Relaxed structures from a DFT study of a free-standing (001) film of 4 cation layers cut from polar orthorhombic (Pca21) HfO2; polar axis c, with 2 H2O taken up on each face per 26 Å² cell

They can include metastable forms, forms that only their symmetry keeps from distorting, and reference structures, such as a clean host or a free molecule. Many lattices were held, and may come from another functional. Learned potentials proposed many of the starting structures, and made any amorphous part.

A film (8 H, 8 Hf and 20 O atoms), relaxed in r2SCAN+rVV10:
36
Lattice="5.0147 0 0 0 5.2247 0 0 0 26.1" pbc="T T F"
H 3.004 0.812 6.981
H 2.009 3.425 6.982
O 2.898 0.756 7.933
O 2.117 3.369 7.933
H 1.005 2.125 8.071
H 4.01 4.738 8.07
O 0.335 1.426 8.236
O 4.68 4.039 8.235
Hf 3.679 2.374 9.169
Hf 1.336 4.986 9.17
O 2.31 1.235 10.31
O 2.706 3.848 10.309
O 4.697 1.898 10.827
O 0.319 4.51 10.828
Hf 3.693 0.177 11.739
Hf 1.323 2.789 11.74
O 2.359 1.433 12.888
O 2.658 4.046 12.887
O 4.777 0.767 13.319
O 0.24 3.379 13.319
Hf 3.675 2.425 14.272
Hf 1.343 5.037 14.272
O 2.641 0.897 15.389
O 2.376 3.51 15.388
O 4.897 1.964 15.843
O 0.121 4.577 15.843
Hf 3.86 0.457 16.971
Hf 1.158 3.07 16.971
O 2.829 2.152 17.877
O 2.19 4.764 17.878
H 1.56 0.245 18.147
H 3.458 2.858 18.147
O 0.343 1.371 18.255
O 4.675 3.983 18.255
H 0.074 1.691 19.118
H 4.945 4.303 19.119

A film (8 H, 8 Hf and 20 O atoms), relaxed in r2SCAN+rVV10:
36
Lattice="5.0147 0 0 0 5.2247 0 0 0 26.1" pbc="T T F"
H 2.48 0.984 6.997
H 4.92 1.036 7.357
O 2.89 0.735 7.829
H 1.341 2.724 7.781
O 2.08 3.343 7.946
H 3.954 4.649 7.926
O 0.32 1.373 8.159
O 4.637 4.013 8.229
Hf 3.617 2.366 9.136
Hf 1.346 4.929 9.165
O 2.311 1.196 10.286
O 2.724 3.828 10.346
O 4.726 1.868 10.743
O 0.325 4.481 10.819
Hf 3.7 0.167 11.715
Hf 1.301 2.768 11.736
O 2.383 1.438 12.865
O 2.659 4.051 12.885
O 4.809 0.799 13.272
O 0.234 3.398 13.304
Hf 3.672 2.441 14.254
Hf 1.351 5.051 14.251
O 2.651 0.908 15.365
O 2.376 3.521 15.376
O 4.9 1.985 15.825
O 0.124 4.599 15.824
Hf 3.863 0.479 16.953
Hf 1.156 3.093 16.956
O 2.829 2.174 17.857
O 2.189 4.789 17.859
H 1.561 0.27 18.131
H 3.458 2.881 18.126
O 0.343 1.396 18.241
O 4.674 4.009 18.239
H 0.067 1.715 19.103
H 4.943 4.329 19.103

A film (8 H, 8 Hf and 20 O atoms), relaxed in r2SCAN+rVV10:
36
Lattice="5.0147 0 0 0 5.2247 0 0 0 26.2" pbc="T T F"
H 2.991 0.799 7.004
H 2.033 3.41 7.004
O 2.9 0.732 7.956
O 2.12 3.343 7.956
H 1.003 2.104 8.096
H 4.016 4.716 8.094
O 0.336 1.404 8.268
O 4.683 4.015 8.263
Hf 3.677 2.351 9.198
Hf 1.342 4.963 9.195
O 2.319 1.207 10.34
O 2.699 3.82 10.339
O 4.699 1.889 10.86
O 0.316 4.5 10.852
Hf 3.705 0.164 11.773
Hf 1.313 2.782 11.776
O 2.349 1.417 12.92
O 2.662 4.035 12.915
O 0.237 3.401 13.349
O 4.779 0.775 13.352
Hf 3.66 2.435 14.28
Hf 1.367 5.054 14.309
O 2.662 0.907 15.447
O 2.372 3.516 15.407
O 4.898 2.042 15.839
O 0.174 4.642 15.912
Hf 3.945 0.559 17.024
Hf 1.163 3.097 17.005
O 2.879 2.219 17.914
O 2.23 4.814 17.964
O 0.406 1.483 18.246
H 3.564 2.864 18.193
H 1.146 0.844 18.347
O 4.695 4.088 18.319
H 2.609 4.471 18.781
H 0.017 4.285 19.196

A film (8 H, 8 Hf and 20 O atoms), relaxed in r2SCAN+rVV10:
36
Lattice="5.0147 0 0 0 5.2247 0 0 0 26.2" pbc="T T F"
H 2.445 0.656 7.015
H 2.57 3.269 7.015
O 2.163 0.986 7.871
O 2.852 3.598 7.871
H 0.923 2.133 8.017
H 4.092 4.745 8.018
O 4.71 0.233 8.288
O 0.305 2.845 8.287
Hf 3.632 1.914 9.165
Hf 1.383 4.526 9.165
O 2.685 0.365 10.295
O 2.33 2.977 10.294
O 4.839 1.619 10.788
O 0.176 4.231 10.788
Hf 3.926 0.098 11.924
Hf 1.089 2.711 11.925
O 2.504 1.485 12.891
O 2.512 4.097 12.891
O 0.004 1.293 13.308
O 5.011 3.905 13.309
Hf 1.419 0.067 14.275
Hf 3.596 2.68 14.275
O 2.684 1.159 15.412
O 2.331 3.772 15.412
O 4.837 2.413 15.906
O 0.179 5.026 15.906
Hf 3.891 0.864 17.035
Hf 1.125 3.477 17.035
O 2.813 2.545 17.913
O 2.203 5.157 17.914
H 1.586 0.645 18.183
H 3.43 3.257 18.183
O 0.345 1.792 18.329
O 4.671 4.405 18.33
H 0.062 2.123 19.184
H 4.954 4.735 19.185
